Relaxed surfaces of HfZn3 (Cmcm)

Miller indices refer to the conventional cell with roughly a = 6.0 Å, b = 9.7 Å, c = 4.3 Å. A slab's termination, or an adsorbate's site, needn't be the most stable one. Unless it was free, the lattice is the bulk crystal's, which may come from another functional.

A (110) slab (6 Hf and 18 Zn atoms), relaxed in r2SCAN:
24
Lattice="4.2836 0 0 0 5.6993 0 0 0 29.1417" pbc="T T F"
Zn 3.213 1.374 7.623
Zn 3.213 4.388 7.681
Zn 1.071 2.913 8.083
Hf 1.071 0.059 8.767
Hf 3.213 2.779 10.013
Zn 3.213 5.646 10.494
Zn 1.071 4.177 11.171
Zn 1.071 1.434 11.279
Zn 3.213 4.158 12.657
Zn 3.213 1.369 12.81
Zn 1.071 5.668 13.488
Hf 1.071 2.836 13.89
Hf 3.213 5.318 15.252
Zn 3.213 2.485 15.654
Zn 1.071 1.085 16.331
Zn 1.071 3.995 16.484
Zn 3.213 1.02 17.863
Zn 3.213 3.977 17.971
Zn 1.071 2.508 18.648
Hf 1.071 5.374 19.129
Hf 3.213 2.395 20.375
Zn 3.213 5.241 21.059
Zn 1.071 1.08 21.518
Zn 1.071 3.765 21.461

A (010) slab (6 Hf and 18 Zn atoms), relaxed in r2SCAN:
24
Lattice="4.2836 0 0 0 6.0821 0 0 0 27.7401" pbc="T T F"
Zn 1.071 1.448 7.42
Zn 1.071 4.635 7.42
Zn 3.213 0 7.829
Hf 3.213 3.041 8.162
Hf 1.071 0 9.885
Zn 1.071 3.041 9.894
Zn 3.213 1.671 10.626
Zn 3.213 4.412 10.626
Zn 1.071 1.696 12.272
Zn 1.071 4.387 12.272
Hf 3.213 0 12.895
Zn 3.213 3.041 13.069
Zn 1.071 0 14.671
Hf 1.071 3.041 14.845
Zn 3.213 1.346 15.468
Zn 3.213 4.737 15.468
Zn 1.071 1.37 17.114
Zn 1.071 4.712 17.114
Zn 3.213 0 17.846
Hf 3.213 3.041 17.855
Hf 1.071 0 19.578
Zn 1.071 3.041 19.912
Zn 3.213 1.594 20.32
Zn 3.213 4.489 20.32

A (100) slab (8 Hf and 24 Zn atoms), relaxed in r2SCAN:
32
Lattice="4.2836 0 0 0 9.6403 0 0 0 27.5944" pbc="T T F"
Zn 1.071 0.778 7.827
Zn 3.213 8.862 7.827
Zn 1.071 3.102 9.143
Zn 3.213 6.538 9.143
Hf 3.213 1.412 9.432
Hf 1.071 8.228 9.432
Zn 3.213 4.075 10.211
Zn 1.071 5.565 10.211
Zn 1.071 0.835 11.108
Zn 3.213 8.806 11.108
Hf 1.071 3.467 12.121
Hf 3.213 6.174 12.121
Zn 3.213 1.64 12.391
Zn 1.071 8.001 12.391
Zn 1.071 0.888 13.721
Zn 3.213 8.752 13.721
Zn 3.213 3.932 13.874
Zn 1.071 5.708 13.874
Zn 1.071 3.18 15.203
Zn 3.213 6.46 15.203
Hf 3.213 1.354 15.474
Hf 1.071 8.287 15.474
Zn 3.213 3.985 16.487
Zn 1.071 5.655 16.487
Zn 1.071 0.745 17.384
Zn 3.213 8.895 17.384
Hf 1.071 3.408 18.162
Hf 3.213 6.232 18.162
Zn 3.213 1.718 18.451
Zn 1.071 7.922 18.451
Zn 3.213 4.042 19.767
Zn 1.071 5.599 19.767

A (310) slab (12 Hf and 36 Zn atoms), relaxed in r2SCAN with the first 20 atoms held:
48
Lattice="4.2836 0 0 0 14.7768 0 0 0 28.6709" pbc="T T F"
Zn 1.071 5.916 11.822
Zn 1.071 13.156 12.011
Zn 3.213 1.621 12.692
Zn 3.213 8.861 12.881
Hf 1.071 3.375 13.061
Zn 1.071 10.544 13.235
Zn 3.213 13.666 13.452
Hf 3.213 6.059 13.626
Zn 1.071 0.573 13.806
Zn 1.071 7.813 13.995
Zn 3.213 11.055 14.676
Zn 3.213 3.518 14.865
Hf 1.071 12.809 15.045
Zn 1.071 5.202 15.219
Zn 3.213 8.324 15.436
Hf 3.213 0.717 15.61
Zn 1.071 10.007 15.79
Zn 1.071 2.47 15.979
Zn 3.213 5.712 16.66
Zn 3.213 12.952 16.849
Zn 3.213 0.084 7.881
Zn 1.071 1.58 8.177
Zn 3.213 12.199 8.709
Hf 1.071 13.829 9.23
Zn 1.071 10.998 9.54
Zn 3.213 9.395 9.581
Hf 3.213 2.018 9.808
Zn 1.071 3.728 10.029
Zn 3.213 6.953 10.731
Zn 3.213 14.195 10.926
Hf 1.071 8.673 11.156
Zn 1.071 1.066 11.278
Zn 3.213 4.375 11.31
Hf 3.213 11.366 11.538
Hf 1.071 7.502 17.133
Zn 3.213 3.025 17.392
Zn 1.071 14.493 17.361
Hf 3.213 10.195 17.515
Zn 1.071 4.673 17.745
Zn 1.071 11.915 17.94
Zn 3.213 0.364 18.642
Hf 1.071 2.073 18.863
Zn 3.213 7.87 19.131
Zn 1.071 9.473 19.09
Hf 3.213 5.039 19.441
Zn 1.071 6.669 19.962
Zn 3.213 2.511 20.494
Zn 1.071 4.007 20.79
